Relaxed structures: amorphous SiO2/HfO2 with an oxide layer of 50% Gd and 50% Po

Each slab has the added oxide between SiO2 below and HfO2 above. Learned potentials melted, quenched and relaxed it. DFT then relaxed only its middle, for up to 12 steps.

A slab (Gd4Hf24O110Po4Si24), relaxed in r2SCAN:
166
Lattice="10.5 0 0 0 10.5 0 0 0 30" pbc="T T F"
O 2.17 0.05 5.531
O 9.89 1.242 5.49
O 4.675 0.869 5.556
O 7.197 1.579 5.733
O 4.207 8.718 5.892
O 5.341 3.475 6.011
Si 0.76 0.581 6.183
Si 3.661 10.243 6.161
Si 5.706 1.906 6.276
O 4.379 6.017 6.27
O 2.787 3.875 6.372
Si 8.631 1.666 6.483
Si 4.265 4.461 6.725
Si 4.683 7.5 6.883
O 0.191 9.733 6.89
O 0.354 4.46 7.041
O 1.183 1.843 7.109
O 8.65 3.185 7.072
O 6.298 7.531 7.144
Si 1.56 3.396 7.32
O 8.454 5.859 7.447
O 8.646 0.603 7.726
Si 9.352 4.511 7.676
O 3.704 10.429 7.786
O 5.608 1.663 7.893
Si 7.62 7.162 8.031
O 8.622 8.437 8.028
Si 9.533 9.768 8.033
O 3.813 7.754 8.239
O 4.452 4.374 8.349
Si 4.726 0.668 8.816
O 2.054 3.38 8.865
O 9.582 4.357 9.272
O 6.964 6.581 9.404
O 6.013 10.278 9.448
Si 3.579 3.466 9.487
O 10.252 9.832 9.461
O 4.021 1.866 9.686
Si 3.41 8.107 9.777
O 1.913 7.673 10.199
O 3.653 9.674 10.33
O 4.477 7.176 10.611
Si 6.092 6.987 10.686
O 3.62 4.258 10.869
Si 9.742 4.584 10.855
Si 6.72 9.91 10.867
O 0.031 5.993 11.008
Si 9.9 9.95 11.015
O 6.819 8.326 11.155
O 8.287 10.281 11.188
Si 0.933 7.248 11.457
O 0.183 0.687 11.635
O 10.49 3.331 11.55
O 8.321 4.654 11.633
O 10.403 8.558 11.769
O 6.112 5.922 11.9
Si 4.029 10.229 11.892
O 5.668 10.403 11.967
O 3.576 1.236 12.287
Si 0.066 2.046 12.521
Gd 3.84 5.419 12.648
O 1.847 6.833 12.73
Si 7.492 5.478 12.753
O 3.485 9.158 12.919
O 8.306 6.733 13.265
O 9.241 1.824 13.478
O 1.33 2.129 13.478
Si 4.092 1.935 13.663
O 3.978 3.54 13.786
O 6.74 4.623 13.877
O 5.646 1.559 14.049
Gd 8.392 8.682 14.116
Gd 2.39 8.272 14.527
O 6.246 8.489 14.569
O 3.958 6.484 14.841
O 7.647 0.281 14.937
O 3.464 1.08 14.95
Si 8.724 1.484 14.996
O 0.991 9.872 15.065
Hf 1.458 1.323 15.293
Hf 5.585 10.461 15.436
Po 6.079 3.539 15.473
O 8.218 2.915 15.646
O 4.041 9.034 15.895
O 9.948 1.065 15.971
O 0.908 3.268 15.967
O 9.563 5.831 15.964
Po 5.346 7.454 16.132
O 9.07 8.409 16.111
O 4.11 3.351 16.719
Hf 9.769 4.019 16.76
O 6.588 5.053 16.772
Po 2.452 4.702 16.929
Si 9.776 7.149 16.884
O 5.54 1.204 17.009
O 0.77 7.865 17.02
O 6.339 9.27 17.049
O 1.947 0.707 17.199
Hf 0.199 9.886 17.23
Hf 3.656 1.621 17.915
O 0.632 5.23 17.953
O 3.648 5.859 18.171
O 8.939 10.255 18.151
O 2.262 3.222 18.343
O 9.211 3.215 18.387
O 9.221 6.886 18.418
Hf 6.428 10.355 18.717
Po 5.639 4.585 18.834
O 4.295 10.367 18.96
O 0.76 9.899 19.199
O 5.706 6.613 19.319
O 4.506 2.598 19.475
O 7.223 1.484 19.61
Hf 0.46 6.333 19.718
O 2.01 7.77 19.849
O 7.366 9.11 19.909
Hf 8.501 2.896 20.145
O 7.259 4.535 20.081
Hf 9.342 10.011 20.06
Hf 3.646 6.646 20.162
Gd 7.796 6.873 20.204
Hf 2.732 9.809 20.178
O 2.447 1.29 20.274
Hf 2.806 3.286 20.321
O 2.002 5.184 20.324
O 9.778 1.379 20.742
O 4.442 4.773 20.725
O 9.785 5.017 20.687
O 9.845 8.114 20.707
O 4.304 8.445 20.773
O 3.305 3.089 22.33
O 8.556 3.083 22.326
O 3.298 6.598 22.334
O 8.549 6.593 22.327
O 3.296 10.096 22.331
O 8.546 10.093 22.325
O 0.583 3.09 22.519
O 5.832 3.091 22.518
O 0.576 6.592 22.526
O 5.824 6.593 22.528
O 0.574 10.094 22.525
O 5.823 10.092 22.527
Hf 4.711 1.343 22.814
Hf 9.961 1.342 22.811
Hf 4.716 4.84 22.815
Hf 9.967 4.838 22.81
Hf 4.709 8.344 22.82
Hf 9.961 8.343 22.812
Hf 2.048 3.09 23.913
Hf 7.3 3.088 23.91
Hf 2.047 6.593 23.916
Hf 7.299 6.59 23.912
Hf 2.044 10.094 23.916
Hf 7.297 10.091 23.912
O 0.897 1.346 24.34
O 3.339 1.343 24.288
O 6.149 1.344 24.34
O 8.59 1.337 24.285
O 0.903 4.84 24.339
O 3.343 4.841 24.284
O 6.155 4.839 24.34
O 8.594 4.837 24.278
O 0.897 8.343 24.339
O 3.338 8.348 24.292
O 6.15 8.342 24.342
O 8.59 8.343 24.282

A slab (Gd4Hf24O110Po4Si24), relaxed in r2SCAN:
166
Lattice="10.5 0 0 0 10.5 0 0 0 30" pbc="T T F"
O 2.688 8.373 5.475
O 5.634 8.903 5.515
O 8.114 7.74 5.572
O 8.917 5.226 5.807
O 0.233 7.231 5.796
O 9.83 2.774 6.019
O 2.514 5.866 6.145
O 7.098 3.295 6.223
Si 9.237 6.753 6.235
Si 4.132 8.754 6.177
O 1.936 1.716 6.295
Si 1.753 7.309 6.322
Si 7.04 8.724 6.319
O 4.581 2.198 6.485
Si 8.638 3.799 6.52
O 4.945 4.82 6.465
O 7.721 10.191 6.538
Si 0.407 1.832 6.847
O 3.812 10.216 6.785
O 10.269 0.332 6.891
Si 5.612 3.394 6.889
Si 3.354 1.25 6.996
Si 3.883 5.871 7.04
O 4.424 7.41 7.065
Si 8.854 0.055 7.651
O 6.888 8.104 7.84
O 9.16 6.843 7.858
O 1.863 7.658 7.942
O 8.757 3.938 8.147
O 0.353 2.418 8.385
O 8.46 1.379 8.501
O 5.71 3.415 8.493
O 3.043 1.366 8.565
O 3.432 5.638 8.595
Si 8.254 7.881 8.712
O 9.001 9.326 8.695
Si 9.342 2.672 8.979
Si 2.546 6.866 9.22
O 3.541 7.904 9.94
Si 3.548 1.338 10.105
Si 5.731 3.333 10.077
O 7.904 7.41 10.18
O 5.169 1.752 10.286
O 1.41 6.36 10.293
O 9.374 2.721 10.585
O 7.123 3.748 10.76
O 4.597 4.265 10.759
O 9.525 5.223 10.82
O 3.298 10.391 10.755
O 5.606 9.214 10.993
O 2.786 2.41 11.065
Si 3.961 8.944 11.088
Si 8.646 3.964 11.382
Si 0.211 6.182 11.394
O 9.981 7.597 11.745
Si 8.367 7.858 11.679
O 8.32 9.515 11.753
Si 3.68 3.515 11.872
Po 6.676 0.076 12.059
O 3.684 8.385 12.551
O 2.83 4.556 12.688
O 7.396 7.129 12.712
O 4.684 2.791 12.931
O 0.669 5.663 12.856
O 8.659 3.949 12.967
Gd 5.383 7.468 13.562
Si 1.714 4.838 13.829
O 6.288 9.704 13.761
O 5.399 5.209 14.048
Si 5.232 3.542 14.301
O 1.071 3.482 14.442
O 6.715 2.984 14.643
Po 7.913 5.035 14.716
O 9.354 6.747 14.935
Po 0.613 7.677 14.934
Po 2.721 0.731 14.962
O 4.616 1.034 15
O 2.224 5.834 14.992
O 0.165 9.767 15.129
O 4.121 3.636 15.482
O 4.624 7.382 15.677
Gd 6.73 0.658 15.792
O 2.989 9.427 15.83
O 9.434 1.382 16.019
O 9.159 4.213 15.989
Hf 0.12 2.962 16.134
Hf 4.487 5.413 16.291
Si 9.781 10.309 16.417
O 1.852 1.685 16.541
O 8.354 9.566 16.507
Si 4.23 8.67 16.647
O 6.484 5.231 16.686
O 0.799 7.707 16.881
O 5.597 9.454 16.892
O 6.151 1.827 17.379
O 0.225 10.343 17.782
O 3.46 5.573 17.917
O 0.627 3.51 17.997
O 3.49 8.141 17.977
Hf 1.531 8.734 18.446
Gd 7.181 8.621 18.48
O 8.743 6.742 18.623
Hf 1.713 1.64 18.735
O 3.002 3.151 18.748
O 8.368 3.39 18.669
Hf 7.305 5.237 18.676
O 2.74 10.47 18.691
O 7.971 0.195 18.909
O 6.053 6.698 18.914
Hf 1.849 4.945 18.956
Hf 6.918 1.963 19.086
O 1.316 6.865 19.26
O 5.905 3.916 19.49
O 5.442 9.088 19.829
O 0.134 1.631 19.973
Gd 4.198 7.066 19.95
O 0.157 8.891 19.959
O 5.33 1.482 20.233
Hf 9.845 6.931 20.247
Hf 4.234 3.219 20.304
Hf 9.527 3.406 20.294
O 0.288 4.946 20.333
Hf 4.063 10.333 20.287
Hf 9.36 10.423 20.274
O 3.094 5.015 20.62
O 2.808 1.639 20.722
O 8.237 5.145 20.674
O 8.31 8.617 20.686
O 2.871 8.736 20.724
O 8.227 1.772 20.822
O 4.118 3.411 22.358
O 9.369 3.403 22.361
O 4.124 6.903 22.358
O 9.373 6.906 22.358
O 4.123 10.401 22.361
O 9.372 10.403 22.36
O 1.593 3.404 22.556
O 6.843 3.405 22.555
O 1.599 6.906 22.55
O 6.848 6.906 22.558
O 1.596 10.405 22.556
O 6.846 10.404 22.552
Hf 2.709 1.655 22.845
Hf 7.96 1.655 22.844
Hf 2.712 5.156 22.842
Hf 7.96 5.155 22.844
Hf 2.715 8.656 22.844
Hf 7.964 8.655 22.845
Hf 0.123 3.403 23.944
Hf 5.372 3.405 23.942
Hf 0.13 6.904 23.94
Hf 5.377 6.904 23.944
Hf 0.127 10.402 23.944
Hf 5.38 10.403 23.942
O 4.083 1.66 24.313
O 9.332 1.655 24.317
O 4.08 5.158 24.319
O 9.333 5.158 24.315
O 4.088 8.654 24.318
O 9.339 8.656 24.318
O 1.273 1.653 24.371
O 6.523 1.653 24.367
O 1.273 5.155 24.366
O 6.522 5.153 24.369
O 1.28 8.653 24.367
O 6.529 8.656 24.37

A slab (Gd4Hf24O110Po4Si24), relaxed in r2SCAN:
166
Lattice="10.5 0 0 0 10.5 0 0 0 30" pbc="T T F"
O 8.064 9.692 5.423
O 6.904 7.275 5.664
O 8.141 2.042 5.864
O 1.685 6.778 5.934
O 9.667 7.594 5.939
O 1.143 9.414 5.928
O 4.306 6.373 6.061
Si 8.178 8.204 6.128
O 1.596 1.596 6.242
O 2.412 4.269 6.302
Si 8.206 0.493 6.418
Si 0.683 7.931 6.462
O 10.346 3.455 6.617
Si 2.838 5.842 6.588
Si 5.647 7.048 6.716
Si 0.858 0.258 6.81
O 9.749 0.4 6.932
Si 1.409 3.101 6.875
Si 8.802 3.103 6.941
O 8.108 4.556 7.116
O 5.395 8.51 7.446
O 6.993 0.261 7.513
O 7.948 8.412 7.749
O 6.148 6.028 7.865
O 0.767 7.976 8.092
O 2.857 6.079 8.182
Si 6.639 9.309 8.181
O 8.52 2.298 8.337
O 1.36 10.481 8.333
Si 7.375 5.182 8.433
O 1.627 2.932 8.462
O 8.56 6.025 9.189
Si 0.899 9.18 9.183
O 6.852 3.969 9.367
O 4.456 7.765 9.546
Si 3.022 7.019 9.557
O 6.375 9.405 9.781
Si 8.338 2.909 9.869
Si 1.157 2.666 10.037
O 2.04 8.306 9.984
O 10.036 2.514 10.18
O 10.21 9.494 10.261
O 2.107 1.352 10.484
Si 5.047 8.844 10.573
Si 8.969 5.837 10.719
O 7.489 1.896 10.827
O 3.972 10.018 10.848
O 3.144 6.084 10.855
O 4.757 1.958 11.142
O 10.435 6.229 11.139
O 1.635 3.663 11.234
O 8.577 4.264 11.155
Si 3.455 0.976 11.276
Si 6.226 1.535 11.722
O 7.919 6.713 11.662
O 5.341 7.976 11.937
Si 10.199 9.662 11.854
Gd 1.686 5.521 12.068
O 6.242 0.081 12.353
O 9.353 0.442 12.425
O 1.225 9.818 12.371
O 9.721 8.368 12.719
O 3.097 1.005 12.926
Si 8.529 7.363 13.016
O 6.427 2.429 13.185
Po 7.607 4.149 13.165
O 9.292 3.019 13.427
Si 1.809 0.247 13.544
Si 5.769 8.129 13.463
Si 9.548 1.398 13.711
O 7.399 8.359 13.679
O 8.769 6.051 13.97
O 0.668 1.355 14.06
O 5.683 6.654 14.298
O 5.02 9.145 14.397
Gd 6.333 0.329 14.502
O 3.106 6.331 14.452
O 0.743 6.523 14.829
O 2.147 9.83 14.843
O 8.529 1.03 14.928
O 7.583 4.126 15.335
Po 0.141 4.686 15.264
Si 4.413 6.478 15.36
Hf 2.015 7.96 15.494
O 1.922 3.867 15.979
O 5.194 5.381 16.311
Po 7.295 6.237 16.31
O 3.835 7.662 16.405
Po 2.399 1.962 16.504
O 5.894 1.286 16.593
Gd 7.834 2.381 16.676
O 6.452 7.965 16.922
O 0.783 8.229 16.921
O 0.633 1.388 17.058
O 9.869 4.929 17.092
O 3.594 2.662 18.089
O 7.202 5.569 18.21
Hf 4.928 8.427 18.186
O 3.851 10.156 18.162
O 9.016 2.399 18.48
Hf 5.278 1.102 18.626
O 6.5 2.777 18.613
Gd 5.182 4.564 18.567
O 1.564 6.383 18.754
O 4.444 6.589 18.8
Hf 0.369 8.261 18.845
O 6.343 9.891 18.801
O 1.353 10.057 18.865
O 1.05 3.053 18.969
O 9.347 9.676 19.033
Hf 0.01 1.123 19.135
Hf 0.153 4.915 19.091
O 9.513 6.804 19.302
O 3.889 1.296 20.22
Hf 7.875 2.833 20.179
Hf 2.611 2.957 20.227
O 3.752 4.584 20.222
Hf 2.936 6.522 20.203
O 3.948 8.445 20.168
Hf 7.78 10.001 20.231
Hf 2.805 10.069 20.194
O 9.108 4.502 20.284
Hf 7.852 6.213 20.257
O 6.556 1.173 20.63
O 9.087 1.179 20.61
O 7.082 8.092 20.626
O 1.363 1.225 20.734
O 6.594 4.631 20.66
O 1.421 8.168 20.668
O 1.346 4.774 20.76
O 2.565 2.927 22.329
O 7.82 2.924 22.337
O 2.569 6.423 22.328
O 7.82 6.417 22.333
O 2.565 9.92 22.328
O 7.814 9.927 22.335
O 0.041 2.927 22.533
O 5.29 2.923 22.522
O 0.041 6.427 22.525
O 5.293 6.423 22.53
O 0.034 9.924 22.52
O 5.288 9.926 22.53
Hf 1.15 1.173 22.809
Hf 6.405 1.175 22.82
Hf 1.155 4.678 22.814
Hf 6.407 4.673 22.817
Hf 1.154 8.177 22.81
Hf 6.403 8.175 22.817
Hf 3.817 2.923 23.913
Hf 9.068 2.924 23.923
Hf 3.817 6.422 23.916
Hf 9.07 6.424 23.918
Hf 3.814 9.923 23.915
Hf 9.068 9.923 23.917
O 2.518 1.173 24.281
O 4.959 1.178 24.341
O 7.771 1.178 24.296
O 10.213 1.169 24.337
O 2.519 4.679 24.291
O 4.961 4.669 24.336
O 7.771 4.673 24.295
O 10.215 4.679 24.341
O 2.521 8.175 24.285
O 4.962 8.173 24.341
O 7.774 8.173 24.287
O 10.216 8.176 24.338

A slab (Gd4Hf24O110Po4Si24), relaxed in r2SCAN:
166
Lattice="10.5 0 0 0 10.5 0 0 0 30" pbc="T T F"
O 3.106 8.949 5.468
O 0.48 10.253 5.497
O 5.95 8.423 5.62
O 4.925 0.256 5.949
Si 4.584 9.181 6.146
O 8.492 9.428 6.056
O 8.967 1.576 6.198
Si 1.683 9.349 6.191
O 7.892 6.78 6.295
Si 9.61 0.079 6.376
Si 7.364 8.308 6.464
O 0.907 7.991 6.585
O 6.48 2.259 6.712
O 8.209 4.13 6.888
O 10.202 5.732 7.007
Si 8.014 2.541 7.12
Si 5.309 1.259 7.153
Si 8.597 5.654 7.238
O 3.987 2.076 7.522
O 2.145 10.183 7.503
Si 0.682 6.831 7.663
O 4.511 8.769 7.74
O 10.131 0.107 7.933
O 2.105 6.207 8.035
O 7.072 8.589 8.047
O 5.833 0.377 8.416
Si 1.116 0.447 8.497
O 1.533 2.036 8.482
O 8.243 2.182 8.692
Si 3.064 2.583 8.72
Si 5.747 9.278 8.686
O 3.358 4.165 8.787
O 8.265 6.064 8.788
O 0.012 7.313 9.068
Si 2.675 5.5 9.355
O 4.025 6.494 9.527
Si 9.202 6.785 9.899
O 1.097 0.055 10.008
O 3.475 1.856 10.139
O 5.275 8.799 10.167
Si 8.409 1.766 10.266
O 2.538 8.467 10.439
Si 4.033 7.78 10.498
O 8.615 0.145 10.551
O 8.526 8.064 10.608
O 9.836 2.366 10.824
O 2.179 5.454 10.905
O 9.558 5.717 11.046
O 7.15 2.333 11.05
Si 1.579 9.55 11.138
Si 9.037 9.362 11.432
Si 2.977 1.526 11.654
O 0.151 9.119 11.8
O 1.746 2.518 12.005
O 4.087 7.184 12.002
O 2.507 0.003 12.076
Si 0.115 2.494 12.236
Gd 6.012 3.581 12.336
Si 3.068 5.898 12.289
O 4.362 1.722 12.482
Si 9.252 5.242 12.572
O 4.056 4.744 12.79
O 7.688 4.962 12.822
O 10.228 3.958 12.856
O 8.322 9.36 12.884
O 1.943 6.533 13.287
O 10.288 1.403 13.367
O 9.817 6.343 13.632
O 5.932 10.317 13.646
Si 5.101 1.206 13.879
Si 7.348 9.696 14.127
O 6.085 2.42 14.172
Si 0.735 6.686 14.368
Po 6.117 6.132 14.763
O 3.853 0.867 14.858
O 7.064 8.376 15.043
Po 0.147 10.344 14.95
O 8.208 0.267 15.065
O 0.469 8.105 15.109
Po 0.968 3.529 15.44
O 1.104 5.63 15.567
O 4.587 7.105 15.68
O 1.419 1.216 15.791
O 7.712 6 16.036
O 5.532 4.728 16.096
O 2.806 3.575 16.184
Po 3.491 1.352 16.78
O 5.612 0.885 16.901
Hf 7.547 1.104 16.866
Gd 8.752 7.879 16.865
O 10.062 9.924 16.893
Gd 5.282 8.752 17.001
O 7.645 3.022 17.054
O 0.096 3.501 17.194
Gd 3.586 5.565 17.194
O 3.369 9.86 17.247
O 7.333 9.558 17.487
Hf 7.03 4.801 17.662
O 9.462 6.306 18.145
O 3.982 7.379 18.425
O 6.913 6.891 18.458
O 5.189 4.712 18.577
O 1.678 0.721 18.691
O 8.62 0.954 18.698
O 1.778 5.563 18.695
Hf 10.457 4.695 18.807
Hf 10.448 10.108 18.941
O 8.429 4.449 19.347
O 1.322 8.606 19.291
O 9.064 8.626 19.31
O 5.261 9.361 19.259
Hf 3.167 9.595 19.355
Hf 7.243 9.671 19.555
O 3.282 3.054 19.916
Hf 8.36 6.661 20.035
O 6.593 2.893 20.083
O 0.018 3.068 20.064
Hf 1.904 6.864 20.234
Hf 5.183 7.255 20.206
Hf 1.739 1.931 20.325
Hf 8.449 2.293 20.291
Hf 5.003 3.919 20.409
O 10.44 6.021 20.631
O 10.424 0.539 20.709
O 6.981 8.124 20.733
O 3.177 0.468 20.759
O 7.227 0.614 20.816
O 3.647 5.693 20.752
O 6.568 5.651 20.778
O 3.406 8.204 20.763
O 1.644 1.8 22.373
O 5.145 1.8 22.377
O 8.645 1.801 22.377
O 5.145 7.048 22.38
O 1.646 7.052 22.382
O 8.649 7.052 22.379
O 1.649 4.524 22.572
O 5.147 4.521 22.573
O 8.648 4.525 22.577
O 1.648 9.773 22.575
O 5.148 9.771 22.571
O 8.647 9.773 22.573
Hf 3.399 0.386 22.857
Hf 6.899 0.388 22.86
Hf 10.396 0.388 22.858
Hf 3.398 5.638 22.862
Hf 6.898 5.637 22.861
Hf 10.398 5.64 22.864
Hf 1.648 3.05 23.959
Hf 5.147 3.049 23.963
Hf 8.648 3.049 23.962
Hf 1.647 8.302 23.967
Hf 5.147 8.3 23.963
Hf 8.647 8.301 23.964
O 3.397 1.754 24.327
O 6.898 1.754 24.334
O 10.397 1.754 24.33
O 3.399 7.005 24.335
O 6.898 7.005 24.333
O 10.396 7.006 24.338
O 3.397 4.196 24.387
O 6.896 4.195 24.388
O 10.4 4.195 24.387
O 3.398 9.447 24.387
O 6.896 9.446 24.388
O 10.397 9.448 24.386

A slab (Gd4Hf24O110Po4Si24), relaxed in r2SCAN:
166
Lattice="10.5 0 0 0 10.5 0 0 0 29" pbc="T T F"
O 5.563 3.87 5.064
O 8.309 4.967 5.078
O 2.836 3.386 5.298
O 0.028 6.51 5.338
O 0.514 9.245 5.453
O 0.252 3.848 5.561
O 1.137 1.319 5.756
Si 7.028 4.199 5.766
Si 9.777 5.136 5.8
Si 4.324 3.213 5.94
O 6.629 0.207 5.958
O 9.182 0.542 5.977
O 7.637 2.713 5.974
Si 1.472 2.885 6.035
O 4.456 1.588 6.069
O 4.326 9.26 6.117
Si 0.607 7.782 6.168
Si 0.201 0.11 6.289
Si 5.103 0.162 6.51
Si 7.81 1.194 6.474
O 2.194 7.564 6.486
O 6.644 5.121 7.061
Si 3.623 8.075 7.057
O 4.559 6.758 7.27
O 4.365 4.037 7.363
O 9.522 5.233 7.387
O 10.154 7.907 7.491
O 1.792 2.909 7.626
Si 5.218 5.362 7.829
O 0.399 10.289 7.91
O 5.194 0.178 8.118
O 7.838 1.337 8.076
O 3.38 8.829 8.482
Si 10.381 8.952 8.723
Si 9.489 4.957 8.938
O 10.255 2.008 9.146
Si 1.058 2.986 9.05
O 8.376 3.799 9.065
Si 8.636 2.2 9.201
Si 4.414 9.772 9.317
O 0.478 4.467 9.356
O 5.429 5.339 9.394
O 9.191 9.622 9.664
O 0.658 8.072 9.849
O 9.225 6.211 9.9
O 2.229 2.759 10.108
O 3.556 0.283 10.261
O 5.217 8.825 10.418
O 8.093 1.946 10.7
O 5.469 1.888 10.839
Si 10.212 7.132 10.809
Si 5.378 5.082 10.98
Si 8.938 9.559 11.289
O 6.629 4.119 11.448
O 3.938 4.434 11.354
Si 4.24 1.054 11.505
Si 6.803 2.481 11.519
Si 2.713 3.394 11.501
O 5.519 6.502 11.671
O 9.159 7.991 11.68
O 7.498 10.066 11.713
O 0.734 6.428 11.803
Si 4.997 8.029 11.886
O 3.276 2.097 12.3
O 1.468 4.002 12.274
O 10.028 10.302 12.277
O 3.472 8.086 12.38
O 4.802 0.122 12.654
Si 0.782 5.287 12.945
O 6.991 2.083 13.091
O 5.969 8.37 13.224
Hf 6.572 10.266 13.434
O 9.855 4.924 13.533
Si 9.967 10.467 13.902
O 1.804 5.936 14.072
Gd 2.319 8.326 14.135
O 0.144 1.438 14.19
Gd 8.05 3.98 14.159
O 5.864 4.565 14.196
O 8.421 0.02 14.461
O 0.305 9.319 14.717
O 2.338 3.266 14.795
O 2.735 0.108 14.972
Po 4.747 3.042 14.963
O 5.708 0.438 15.254
Po 5.895 6.894 15.54
O 4.118 8.388 15.596
Po 1.528 1.63 15.68
Hf 2.023 5.099 15.913
O 7.166 8.412 15.914
O 8.376 2.831 16.013
O 7.452 5.413 16.105
O 4.019 4.608 16.211
O 1.548 7.146 16.303
Gd 7.541 0.876 16.438
Hf 4.176 10.21 16.398
O 0.526 4.003 16.527
O 3.593 1.885 16.715
O 5.894 2.792 16.756
Po 0.566 8.542 17.336
Hf 7.516 3.969 17.421
O 5.795 7.079 17.61
O 9.252 7.516 17.629
O 5.886 10.037 17.827
O 8.814 10.029 17.789
O 2.564 10.08 17.791
Hf 7.419 8.442 17.938
O 2.376 4.947 18.034
Hf 4.066 3.437 18.181
O 10.142 1.905 18.455
Hf 0.501 3.631 18.463
O 5.921 4.498 18.608
O 9.051 4.498 18.639
O 7.462 1.725 18.884
O 2.155 2.502 18.9
O 0.981 7.445 19.07
O 4.501 1.914 19.35
Hf 2.487 0.594 19.519
Hf 9.184 0.587 19.473
Hf 5.56 6.239 19.524
Hf 5.883 0.559 19.598
Gd 9.491 6.411 19.565
O 7.386 7.143 19.583
O 3.945 7.306 19.582
Hf 2.425 6.119 19.684
O 0.595 10.245 19.987
O 3.979 4.724 20.089
O 0.683 4.845 20.133
O 7.556 9.845 20.095
O 4.107 10.039 20.154
O 2.328 0.649 21.716
O 5.833 0.647 21.715
O 9.331 0.65 21.716
O 2.337 5.899 21.729
O 5.836 5.898 21.729
O 9.338 5.904 21.735
O 2.332 3.373 21.921
O 5.835 3.372 21.918
O 9.334 3.376 21.924
O 2.337 8.62 21.913
O 5.835 8.617 21.914
O 9.335 8.622 21.922
Hf 0.585 4.49 22.217
Hf 4.084 4.487 22.209
Hf 7.584 4.49 22.215
Hf 0.586 9.738 22.198
Hf 4.085 9.736 22.196
Hf 7.584 9.735 22.2
Hf 2.331 1.897 23.304
Hf 5.833 1.897 23.303
Hf 9.332 1.897 23.305
Hf 2.338 7.153 23.311
Hf 5.835 7.151 23.312
Hf 9.337 7.154 23.318
O 0.58 0.603 23.673
O 4.083 0.604 23.667
O 7.581 0.603 23.672
O 0.582 3.044 23.738
O 4.082 3.045 23.733
O 7.581 3.045 23.737
O 0.593 5.857 23.693
O 4.088 5.856 23.684
O 7.585 5.856 23.69
O 0.589 8.3 23.731
O 4.086 8.301 23.732
O 7.584 8.299 23.733
